Relaxed structures from a DFT study of HCO adsorbed on Ir(111) precovered with 1.9 (MeCp) per nm²

They can include metastable forms and reference structures, such as a clean host or a free molecule. Learned potentials proposed many of the starting structures, and made any amorphous part.

A slab (C19H22Ir150O), relaxed in rev-vdW-DF2 with the first 100 atoms held:
192
Lattice="13.643 0 0 -6.8215 11.8152 0 0 0 27.5" pbc="T T F"
Ir 1.364 0.788 6
Ir 4.093 0.788 6
Ir 6.821 0.788 6
Ir 9.55 0.788 6
Ir 12.279 0.788 6
Ir 0 3.151 6
Ir 2.729 3.151 6
Ir 5.457 3.151 6
Ir 8.186 3.151 6
Ir 10.914 3.151 6
Ir -1.364 5.514 6
Ir 1.364 5.514 6
Ir 4.093 5.514 6
Ir 6.822 5.514 6
Ir 9.55 5.514 6
Ir -2.729 7.877 6
Ir 0 7.877 6
Ir 2.729 7.877 6
Ir 5.457 7.877 6
Ir 8.186 7.877 6
Ir -4.093 10.24 6
Ir -1.364 10.24 6
Ir 1.364 10.24 6
Ir 4.093 10.24 6
Ir 6.822 10.24 6
Ir 0 0 8.228
Ir 2.729 0 8.228
Ir 5.457 0 8.228
Ir 8.186 0 8.228
Ir 10.914 0 8.228
Ir -1.364 2.363 8.228
Ir 1.364 2.363 8.228
Ir 4.093 2.363 8.228
Ir 6.822 2.363 8.228
Ir 9.55 2.363 8.228
Ir -2.729 4.726 8.228
Ir 0 4.726 8.228
Ir 2.729 4.726 8.228
Ir 5.457 4.726 8.228
Ir 8.186 4.726 8.228
Ir -4.093 7.089 8.228
Ir -1.364 7.089 8.228
Ir 1.364 7.089 8.228
Ir 4.093 7.089 8.228
Ir 6.821 7.089 8.228
Ir -5.457 9.452 8.228
Ir -2.729 9.452 8.228
Ir 0 9.452 8.228
Ir 2.729 9.452 8.228
Ir 5.457 9.452 8.228
Ir 0 1.575 10.456
Ir 2.729 1.575 10.456
Ir 5.457 1.575 10.456
Ir 8.186 1.575 10.456
Ir 10.914 1.575 10.456
Ir -1.364 3.938 10.456
Ir 1.364 3.938 10.456
Ir 4.093 3.938 10.456
Ir 6.822 3.938 10.456
Ir 9.55 3.938 10.456
Ir -2.729 6.301 10.456
Ir 0 6.301 10.456
Ir 2.729 6.301 10.456
Ir 5.457 6.301 10.456
Ir 8.186 6.301 10.456
Ir -4.093 8.665 10.456
Ir -1.364 8.665 10.456
Ir 1.364 8.665 10.456
Ir 4.093 8.665 10.456
Ir 6.821 8.665 10.456
Ir -5.457 11.027 10.456
Ir -2.729 11.027 10.456
Ir 0 11.027 10.456
Ir 2.729 11.027 10.456
Ir 5.457 11.027 10.456
Ir 1.364 0.788 12.684
Ir 4.093 0.788 12.684
Ir 6.821 0.788 12.684
Ir 9.55 0.788 12.684
Ir 12.279 0.788 12.684
Ir 0 3.151 12.684
Ir 2.729 3.151 12.684
Ir 5.457 3.151 12.684
Ir 8.186 3.151 12.684
Ir 10.914 3.151 12.684
Ir -1.364 5.514 12.684
Ir 1.364 5.514 12.684
Ir 4.093 5.514 12.684
Ir 6.822 5.514 12.684
Ir 9.55 5.514 12.684
Ir -2.729 7.877 12.684
Ir 0 7.877 12.684
Ir 2.729 7.877 12.684
Ir 5.457 7.877 12.684
Ir 8.186 7.877 12.684
Ir -4.093 10.24 12.684
Ir -1.364 10.24 12.684
Ir 1.364 10.24 12.684
Ir 4.093 10.24 12.684
Ir 6.822 10.24 12.684
Ir 0.002 0.011 14.899
Ir 2.73 0.005 14.897
Ir 5.46 0.015 14.915
Ir -1.361 2.357 14.89
Ir 1.357 2.352 14.907
Ir 4.092 2.366 14.912
Ir 6.799 2.353 14.907
Ir 9.548 2.365 14.889
Ir -2.717 4.728 14.932
Ir -0.008 4.717 14.904
Ir 2.745 4.727 14.911
Ir 5.445 4.718 14.909
Ir 8.179 4.742 14.911
Ir -1.368 7.091 14.893
Ir 1.365 7.11 14.906
Ir 4.097 7.107 14.903
Ir 6.839 7.083 14.908
Ir 9.546 7.092 14.907
Ir -5.438 9.445 14.919
Ir 0.008 9.439 14.919
Ir 2.731 9.448 14.908
Ir 5.449 9.442 14.919
Ir -2.745 9.455 14.917
Ir 1.363 11.806 14.892
Ir 4.093 11.803 14.888
Ir 9.536 3.895 17.047
Ir 1.365 3.982 17.032
Ir 2.734 6.293 17.044
Ir 6.805 8.676 17.05
Ir 2.711 1.562 17.127
Ir 8.197 1.572 17.056
Ir 10.872 1.569 17.052
Ir -1.361 3.943 17.133
Ir 6.837 3.949 17.05
Ir -2.712 6.301 17.122
Ir -0.01 6.302 17.059
Ir 5.458 6.309 17.059
Ir -1.355 8.671 17.057
Ir -2.728 11.019 17.06
Ir -0.013 11.038 17.053
Ir 5.488 11.046 17.051
Ir -5.467 11.052 17.069
Ir 2.729 11.055 17.13
Ir -0.011 1.59 17.272
Ir 5.478 1.558 17.309
Ir 4.092 3.966 17.282
Ir 8.169 6.292 17.284
Ir -4.096 8.703 17.307
Ir 1.332 8.657 17.3
Ir 4.112 8.665 17.287
C -0.45 2.236 19.05
C 3.162 1.853 19.182
O -1.052 3.341 19.219
C -3.175 6.535 19.18
C 2.738 10.512 19.183
C 4.533 1.27 19.284
C 3.372 3.333 19.265
C 4.783 3.614 19.324
C 9.081 5.981 19.267
C 8.135 7.062 19.329
C -3.351 8.013 19.281
C 3.457 8.229 19.327
C 1.548 9.613 19.277
C 3.915 9.592 19.271
C 5.525 2.312 19.372
C 1.958 8.233 19.368
C -4.749 8.356 19.373
H 4.694 0.268 19.689
H 2.603 3.994 19.669
H 8.895 4.982 19.667
H -2.561 8.655 19.68
H 4.871 9.931 19.673
H 0.597 9.971 19.68
H 2.378 1.415 19.812
H 5.208 4.51 19.783
H -2.398 6.061 19.792
H 1.464 6.176 19.843
H 7.147 6.984 19.789
H 4.021 7.413 19.783
H 2.748 11.412 19.809
H 7.551 2.913 19.86
H 7.367 9.812 19.866
H -0.206 1.679 19.983
H 7.221 1.182 20.087
H 0.13 7.325 20.073
H -4.61 10.387 20.091
C 6.787 2.188 20.182
C 1.218 7.197 20.17
C -5.267 9.511 20.187
H 6.558 2.374 21.248
H 1.489 7.296 21.238
H -5.312 9.22 21.253

A slab (C19H22Ir150O), relaxed in rev-vdW-DF2 with the first 100 atoms held:
192
Lattice="13.643 0 0 -6.8215 11.8152 0 0 0 27.5" pbc="T T F"
Ir 1.364 0.788 6
Ir 4.093 0.788 6
Ir 6.821 0.788 6
Ir 9.55 0.788 6
Ir 12.279 0.788 6
Ir 0 3.151 6
Ir 2.729 3.151 6
Ir 5.457 3.151 6
Ir 8.186 3.151 6
Ir 10.914 3.151 6
Ir -1.364 5.514 6
Ir 1.364 5.514 6
Ir 4.093 5.514 6
Ir 6.822 5.514 6
Ir 9.55 5.514 6
Ir -2.729 7.877 6
Ir 0 7.877 6
Ir 2.729 7.877 6
Ir 5.457 7.877 6
Ir 8.186 7.877 6
Ir -4.093 10.24 6
Ir -1.364 10.24 6
Ir 1.364 10.24 6
Ir 4.093 10.24 6
Ir 6.822 10.24 6
Ir 0 0 8.228
Ir 2.729 0 8.228
Ir 5.457 0 8.228
Ir 8.186 0 8.228
Ir 10.914 0 8.228
Ir -1.364 2.363 8.228
Ir 1.364 2.363 8.228
Ir 4.093 2.363 8.228
Ir 6.822 2.363 8.228
Ir 9.55 2.363 8.228
Ir -2.729 4.726 8.228
Ir 0 4.726 8.228
Ir 2.729 4.726 8.228
Ir 5.457 4.726 8.228
Ir 8.186 4.726 8.228
Ir -4.093 7.089 8.228
Ir -1.364 7.089 8.228
Ir 1.364 7.089 8.228
Ir 4.093 7.089 8.228
Ir 6.821 7.089 8.228
Ir -5.457 9.452 8.228
Ir -2.729 9.452 8.228
Ir 0 9.452 8.228
Ir 2.729 9.452 8.228
Ir 5.457 9.452 8.228
Ir 0 1.575 10.456
Ir 2.729 1.575 10.456
Ir 5.457 1.575 10.456
Ir 8.186 1.575 10.456
Ir 10.914 1.575 10.456
Ir -1.364 3.938 10.456
Ir 1.364 3.938 10.456
Ir 4.093 3.938 10.456
Ir 6.822 3.938 10.456
Ir 9.55 3.938 10.456
Ir -2.729 6.301 10.456
Ir 0 6.301 10.456
Ir 2.729 6.301 10.456
Ir 5.457 6.301 10.456
Ir 8.186 6.301 10.456
Ir -4.093 8.665 10.456
Ir -1.364 8.665 10.456
Ir 1.364 8.665 10.456
Ir 4.093 8.665 10.456
Ir 6.821 8.665 10.456
Ir -5.457 11.027 10.456
Ir -2.729 11.027 10.456
Ir 0 11.027 10.456
Ir 2.729 11.027 10.456
Ir 5.457 11.027 10.456
Ir 1.364 0.788 12.684
Ir 4.093 0.788 12.684
Ir 6.821 0.788 12.684
Ir 9.55 0.788 12.684
Ir 12.279 0.788 12.684
Ir 0 3.151 12.684
Ir 2.729 3.151 12.684
Ir 5.457 3.151 12.684
Ir 8.186 3.151 12.684
Ir 10.914 3.151 12.684
Ir -1.364 5.514 12.684
Ir 1.364 5.514 12.684
Ir 4.093 5.514 12.684
Ir 6.822 5.514 12.684
Ir 9.55 5.514 12.684
Ir -2.729 7.877 12.684
Ir 0 7.877 12.684
Ir 2.729 7.877 12.684
Ir 5.457 7.877 12.684
Ir 8.186 7.877 12.684
Ir -4.093 10.24 12.684
Ir -1.364 10.24 12.684
Ir 1.364 10.24 12.684
Ir 4.093 10.24 12.684
Ir 6.822 10.24 12.684
Ir 0 0.003 14.918
Ir -1.351 2.36 14.917
Ir 1.352 2.353 14.903
Ir 4.083 2.373 14.911
Ir 6.816 2.373 14.896
Ir 9.558 2.362 14.883
Ir -2.732 4.748 14.91
Ir -0.002 4.732 14.897
Ir 2.743 4.715 14.904
Ir 5.452 4.731 14.907
Ir 8.179 4.727 14.892
Ir -4.085 7.083 14.908
Ir -1.368 7.093 14.908
Ir 1.356 7.086 14.896
Ir 4.106 7.086 14.913
Ir 6.804 7.089 14.91
Ir -2.718 9.443 14.899
Ir -5.454 9.474 14.922
Ir -0.009 9.458 14.925
Ir 2.729 9.468 14.896
Ir 5.454 9.46 14.898
Ir -4.106 11.808 14.904
Ir -1.348 11.803 14.932
Ir 1.371 11.813 14.892
Ir 4.093 11.808 14.912
Ir 2.701 6.312 17.041
Ir 8.191 6.305 17.046
Ir 1.398 8.641 17.037
Ir -4.108 8.676 17.045
Ir 2.738 1.577 17.051
Ir 5.446 1.553 17.051
Ir 8.193 1.617 17.051
Ir 10.878 1.597 17.05
Ir -1.37 3.927 17.054
Ir 1.351 3.948 17.058
Ir 6.841 3.926 17.145
Ir 9.537 3.93 17.065
Ir 6.816 8.65 17.051
Ir 4.082 8.68 17.075
Ir -2.736 11.034 17.064
Ir 5.433 11.008 17.148
Ir -0.023 11.056 17.143
Ir 0.022 6.284 17.156
Ir -0.019 1.608 17.26
Ir 4.074 3.916 17.271
Ir -2.758 6.281 17.276
Ir 5.456 6.326 17.276
Ir -1.364 8.679 17.256
Ir -5.459 11.001 17.32
Ir 2.699 11.023 17.265
C 1.946 11.051 19.052
C 6.368 4.198 19.208
C -0.484 6.578 19.21
C -0.69 8.067 19.249
O 0.688 11.057 19.23
C 5.925 11.34 19.198
C 1.436 0.05 19.333
C 12.919 1.01 19.257
C 0.678 1.331 19.305
C 4.977 3.63 19.256
C 4.006 4.691 19.31
C 6.153 5.685 19.259
C -1.88 6.018 19.26
C 4.746 5.986 19.312
C -2.843 7.086 19.309
C -2.093 8.374 19.302
C 7.314 10.775 19.339
H 12.133 1.662 19.643
H 1.086 2.244 19.741
H 4.805 2.631 19.663
H -2.062 5.023 19.676
H 6.926 6.335 19.674
H 0.078 8.729 19.653
H 6.874 8.694 19.725
H -2.501 9.285 19.744
H 3.02 4.598 19.764
H 4.324 6.886 19.762
H -3.833 6.998 19.758
H 5.153 10.9 19.846
H -4.395 11.801 19.788
H 8.366 4.066 20.039
H 2.559 11.07 19.981
H 7.468 2.532 20.052
H 0.611 4.926 20.082
H 1.493 6.477 20.085
H -5.079 9.159 20.055
C 7.522 9.502 20.109
C 7.37 3.62 20.188
C 0.502 6.014 20.214
H 7.047 3.817 21.229
H 0.158 6.208 21.247
H 7.257 9.674 21.169

A slab (C19H22Ir150O), relaxed in rev-vdW-DF2 with the first 100 atoms held:
192
Lattice="13.643 0 0 -6.8215 11.8152 0 0 0 27.5" pbc="T T F"
Ir 1.364 0.788 6
Ir 4.093 0.788 6
Ir 6.821 0.788 6
Ir 9.55 0.788 6
Ir 12.279 0.788 6
Ir 0 3.151 6
Ir 2.729 3.151 6
Ir 5.457 3.151 6
Ir 8.186 3.151 6
Ir 10.914 3.151 6
Ir -1.364 5.514 6
Ir 1.364 5.514 6
Ir 4.093 5.514 6
Ir 6.822 5.514 6
Ir 9.55 5.514 6
Ir -2.729 7.877 6
Ir 0 7.877 6
Ir 2.729 7.877 6
Ir 5.457 7.877 6
Ir 8.186 7.877 6
Ir -4.093 10.24 6
Ir -1.364 10.24 6
Ir 1.364 10.24 6
Ir 4.093 10.24 6
Ir 6.822 10.24 6
Ir 0 0 8.228
Ir 2.729 0 8.228
Ir 5.457 0 8.228
Ir 8.186 0 8.228
Ir 10.914 0 8.228
Ir -1.364 2.363 8.228
Ir 1.364 2.363 8.228
Ir 4.093 2.363 8.228
Ir 6.822 2.363 8.228
Ir 9.55 2.363 8.228
Ir -2.729 4.726 8.228
Ir 0 4.726 8.228
Ir 2.729 4.726 8.228
Ir 5.457 4.726 8.228
Ir 8.186 4.726 8.228
Ir -4.093 7.089 8.228
Ir -1.364 7.089 8.228
Ir 1.364 7.089 8.228
Ir 4.093 7.089 8.228
Ir 6.821 7.089 8.228
Ir -5.457 9.452 8.228
Ir -2.729 9.452 8.228
Ir 0 9.452 8.228
Ir 2.729 9.452 8.228
Ir 5.457 9.452 8.228
Ir 0 1.575 10.456
Ir 2.729 1.575 10.456
Ir 5.457 1.575 10.456
Ir 8.186 1.575 10.456
Ir 10.914 1.575 10.456
Ir -1.364 3.938 10.456
Ir 1.364 3.938 10.456
Ir 4.093 3.938 10.456
Ir 6.822 3.938 10.456
Ir 9.55 3.938 10.456
Ir -2.729 6.301 10.456
Ir 0 6.301 10.456
Ir 2.729 6.301 10.456
Ir 5.457 6.301 10.456
Ir 8.186 6.301 10.456
Ir -4.093 8.665 10.456
Ir -1.364 8.665 10.456
Ir 1.364 8.665 10.456
Ir 4.093 8.665 10.456
Ir 6.821 8.665 10.456
Ir -5.457 11.027 10.456
Ir -2.729 11.027 10.456
Ir 0 11.027 10.456
Ir 2.729 11.027 10.456
Ir 5.457 11.027 10.456
Ir 1.364 0.788 12.684
Ir 4.093 0.788 12.684
Ir 6.821 0.788 12.684
Ir 9.55 0.788 12.684
Ir 12.279 0.788 12.684
Ir 0 3.151 12.684
Ir 2.729 3.151 12.684
Ir 5.457 3.151 12.684
Ir 8.186 3.151 12.684
Ir 10.914 3.151 12.684
Ir -1.364 5.514 12.684
Ir 1.364 5.514 12.684
Ir 4.093 5.514 12.684
Ir 6.822 5.514 12.684
Ir 9.55 5.514 12.684
Ir -2.729 7.877 12.684
Ir 0 7.877 12.684
Ir 2.729 7.877 12.684
Ir 5.457 7.877 12.684
Ir 8.186 7.877 12.684
Ir -4.093 10.24 12.684
Ir -1.364 10.24 12.684
Ir 1.364 10.24 12.684
Ir 4.093 10.24 12.684
Ir 6.822 10.24 12.684
Ir 8.18 0 14.915
Ir 10.906 0 14.902
Ir -1.371 2.377 14.914
Ir 1.364 2.372 14.897
Ir 4.096 2.36 14.887
Ir 6.83 2.354 14.909
Ir 9.534 2.359 14.906
Ir -2.718 4.714 14.912
Ir -0.003 4.727 14.916
Ir 2.725 4.723 14.902
Ir 5.456 4.715 14.89
Ir 8.18 4.725 14.886
Ir -4.097 7.095 14.894
Ir -1.352 7.077 14.904
Ir 1.349 7.089 14.903
Ir 4.107 7.08 14.915
Ir 6.805 7.094 14.928
Ir -2.735 9.45 14.895
Ir 5.473 9.449 14.899
Ir -0.005 9.465 14.909
Ir 2.727 9.463 14.897
Ir 8.181 9.454 14.908
Ir -6.804 11.809 14.913
Ir -4.112 11.809 14.917
Ir -1.356 11.805 14.907
Ir 5.423 1.564 17.034
Ir -2.76 6.31 17.042
Ir 2.735 6.33 17.043
Ir 8.199 6.266 17.042
Ir 5.434 11.04 17.043
Ir -0.002 1.565 17.05
Ir 2.732 1.595 17.077
Ir 10.925 1.578 17.055
Ir 9.512 3.946 17.07
Ir 5.43 6.341 17.124
Ir -4.072 8.645 17.129
Ir -1.381 8.668 17.06
Ir 1.369 8.651 17.052
Ir 4.076 8.67 17.059
Ir -2.724 11.027 17.05
Ir 1.398 3.929 17.154
Ir 4.096 3.916 17.181
Ir 6.819 3.946 17.167
Ir 2.753 11.005 17.168
Ir 8.19 1.595 17.276
Ir -1.382 3.919 17.276
Ir 0.002 6.33 17.261
Ir 6.809 8.672 17.256
Ir -0.029 11.004 17.27
Ir -5.453 11.063 17.316
C 5.458 4.333 18.741
O 5.46 5.612 19.089
C 0.911 4.245 19.217
C 7.692 8.322 19.249
C -4.563 8.875 19.177
C 2.226 11.259 19.219
C 8.87 0.934 19.269
C 7.473 1.271 19.313
C -0.479 3.67 19.264
C -1.457 4.725 19.306
C 0.685 5.731 19.252
C -0.724 6.022 19.297
C 6.749 9.405 19.317
C -4.736 10.354 19.284
C 0.819 10.726 19.255
C -0.122 11.813 19.306
C -6.133 10.695 19.38
H 5.45 3.633 19.601
H 7.48 7.316 19.619
H 9.656 1.573 19.678
H -0.653 2.679 19.685
H 1.453 6.392 19.66
H -1.153 6.924 19.737
H 0.618 9.737 19.674
H -3.948 10.99 19.695
H -1.118 11.748 19.746
H 7.081 2.181 19.765
H -2.447 4.631 19.754
H -3.795 8.407 19.806
H 5.758 9.313 19.761
H 12.851 0.388 19.859
H 2.136 2.651 20.049
H 2.863 4.266 20.145
H 3.273 9.566 20.072
H 4.182 11.096 20.132
C 0.184 0.023 20.215
H 0.893 0.862 20.193
C 1.915 3.715 20.224
C 3.181 10.652 20.227
H 1.525 3.833 21.253
H 2.819 10.83 21.258
H 6.89 11.506 21.263

A slab (C19H22Ir150O), relaxed in rev-vdW-DF2 with the first 100 atoms held:
192
Lattice="13.643 0 0 -6.8215 11.8152 0 0 0 27.5" pbc="T T F"
Ir 1.364 0.788 6
Ir 4.093 0.788 6
Ir 6.821 0.788 6
Ir 9.55 0.788 6
Ir 12.279 0.788 6
Ir 0 3.151 6
Ir 2.729 3.151 6
Ir 5.457 3.151 6
Ir 8.186 3.151 6
Ir 10.914 3.151 6
Ir -1.364 5.514 6
Ir 1.364 5.514 6
Ir 4.093 5.514 6
Ir 6.822 5.514 6
Ir 9.55 5.514 6
Ir -2.729 7.877 6
Ir 0 7.877 6
Ir 2.729 7.877 6
Ir 5.457 7.877 6
Ir 8.186 7.877 6
Ir -4.093 10.24 6
Ir -1.364 10.24 6
Ir 1.364 10.24 6
Ir 4.093 10.24 6
Ir 6.822 10.24 6
Ir 0 0 8.228
Ir 2.729 0 8.228
Ir 5.457 0 8.228
Ir 8.186 0 8.228
Ir 10.914 0 8.228
Ir -1.364 2.363 8.228
Ir 1.364 2.363 8.228
Ir 4.093 2.363 8.228
Ir 6.822 2.363 8.228
Ir 9.55 2.363 8.228
Ir -2.729 4.726 8.228
Ir 0 4.726 8.228
Ir 2.729 4.726 8.228
Ir 5.457 4.726 8.228
Ir 8.186 4.726 8.228
Ir -4.093 7.089 8.228
Ir -1.364 7.089 8.228
Ir 1.364 7.089 8.228
Ir 4.093 7.089 8.228
Ir 6.821 7.089 8.228
Ir -5.457 9.452 8.228
Ir -2.729 9.452 8.228
Ir 0 9.452 8.228
Ir 2.729 9.452 8.228
Ir 5.457 9.452 8.228
Ir 0 1.575 10.456
Ir 2.729 1.575 10.456
Ir 5.457 1.575 10.456
Ir 8.186 1.575 10.456
Ir 10.914 1.575 10.456
Ir -1.364 3.938 10.456
Ir 1.364 3.938 10.456
Ir 4.093 3.938 10.456
Ir 6.822 3.938 10.456
Ir 9.55 3.938 10.456
Ir -2.729 6.301 10.456
Ir 0 6.301 10.456
Ir 2.729 6.301 10.456
Ir 5.457 6.301 10.456
Ir 8.186 6.301 10.456
Ir -4.093 8.665 10.456
Ir -1.364 8.665 10.456
Ir 1.364 8.665 10.456
Ir 4.093 8.665 10.456
Ir 6.821 8.665 10.456
Ir -5.457 11.027 10.456
Ir -2.729 11.027 10.456
Ir 0 11.027 10.456
Ir 2.729 11.027 10.456
Ir 5.457 11.027 10.456
Ir 1.364 0.788 12.684
Ir 4.093 0.788 12.684
Ir 6.821 0.788 12.684
Ir 9.55 0.788 12.684
Ir 12.279 0.788 12.684
Ir 0 3.151 12.684
Ir 2.729 3.151 12.684
Ir 5.457 3.151 12.684
Ir 8.186 3.151 12.684
Ir 10.914 3.151 12.684
Ir -1.364 5.514 12.684
Ir 1.364 5.514 12.684
Ir 4.093 5.514 12.684
Ir 6.822 5.514 12.684
Ir 9.55 5.514 12.684
Ir -2.729 7.877 12.684
Ir 0 7.877 12.684
Ir 2.729 7.877 12.684
Ir 5.457 7.877 12.684
Ir 8.186 7.877 12.684
Ir -4.093 10.24 12.684
Ir -1.364 10.24 12.684
Ir 1.364 10.24 12.684
Ir 4.093 10.24 12.684
Ir 6.822 10.24 12.684
Ir -0.001 0.004 14.916
Ir 5.455 0 14.889
Ir -1.35 2.365 14.908
Ir 1.354 2.356 14.904
Ir 4.085 2.384 14.914
Ir 6.832 2.368 14.932
Ir 9.542 2.354 14.905
Ir -2.734 4.744 14.911
Ir 0.003 4.736 14.897
Ir 2.747 4.721 14.907
Ir 5.453 4.731 14.91
Ir 8.182 4.725 14.894
Ir -4.084 7.081 14.908
Ir -1.368 7.092 14.908
Ir 1.359 7.088 14.905
Ir 4.107 7.086 14.914
Ir 6.807 7.09 14.909
Ir -2.72 9.441 14.895
Ir -0.01 9.442 14.901
Ir -5.454 9.474 14.918
Ir 2.73 9.465 14.898
Ir 5.454 9.461 14.897
Ir -4.112 11.809 14.903
Ir 1.369 11.81 14.893
Ir 4.086 11.807 14.911
Ir 5.445 1.539 17.044
Ir 10.914 1.616 17.035
Ir 2.706 6.319 17.047
Ir 8.195 6.307 17.046
Ir -4.107 8.677 17.04
Ir 6.821 8.657 17.049
Ir 2.744 1.579 17.05
Ir 8.186 1.582 17.137
Ir -1.36 3.933 17.051
Ir 6.833 3.939 17.137
Ir 9.541 3.939 17.069
Ir 1.359 3.955 17.06
Ir 1.394 8.681 17.051
Ir 4.076 8.693 17.074
Ir -2.722 11.037 17.056
Ir -0.044 11.03 17.052
Ir 5.447 11.011 17.147
Ir 0.026 6.293 17.158
Ir -0.009 1.614 17.261
Ir 4.08 3.915 17.305
Ir -2.753 6.286 17.276
Ir 5.456 6.338 17.269
Ir -1.358 8.69 17.268
Ir -5.448 11.006 17.318
Ir 2.719 11.044 17.279
C 2.293 11.701 19.055
O 8.498 0.982 19.224
C 6.354 4.228 19.191
C -0.476 6.583 19.212
C 5.936 11.339 19.197
C 1.445 0.053 19.33
C 12.927 1.009 19.257
C 0.686 1.333 19.303
C 4.97 3.657 19.328
C 4.022 4.743 19.329
C 6.176 5.71 19.262
C -1.871 6.021 19.258
C 4.773 6.03 19.311
C -2.836 7.086 19.31
C -0.685 8.072 19.257
C -2.09 8.377 19.306
C 7.325 10.777 19.337
H 12.141 1.66 19.646
H 5.409 1.565 19.711
H 1.089 2.247 19.742
H -2.052 5.025 19.671
H 6.962 6.358 19.654
H 0.088 8.726 19.666
H 6.888 8.697 19.734
H -2.503 9.284 19.749
H 7.139 3.778 19.813
H 3.038 4.668 19.794
H 4.363 6.938 19.755
H -3.826 6.994 19.759
H 5.164 10.897 19.842
H -4.386 11.802 19.786
H 3.722 2.041 20.041
H 2.56 11.156 19.988
C 4.766 2.379 20.091
H 0.626 4.932 20.079
H 1.498 6.488 20.09
H -5.064 9.164 20.055
C 7.537 9.507 20.111
C 0.51 6.019 20.216
H 5.037 2.55 21.15
H 0.163 6.206 21.25
H 7.277 9.684 21.172
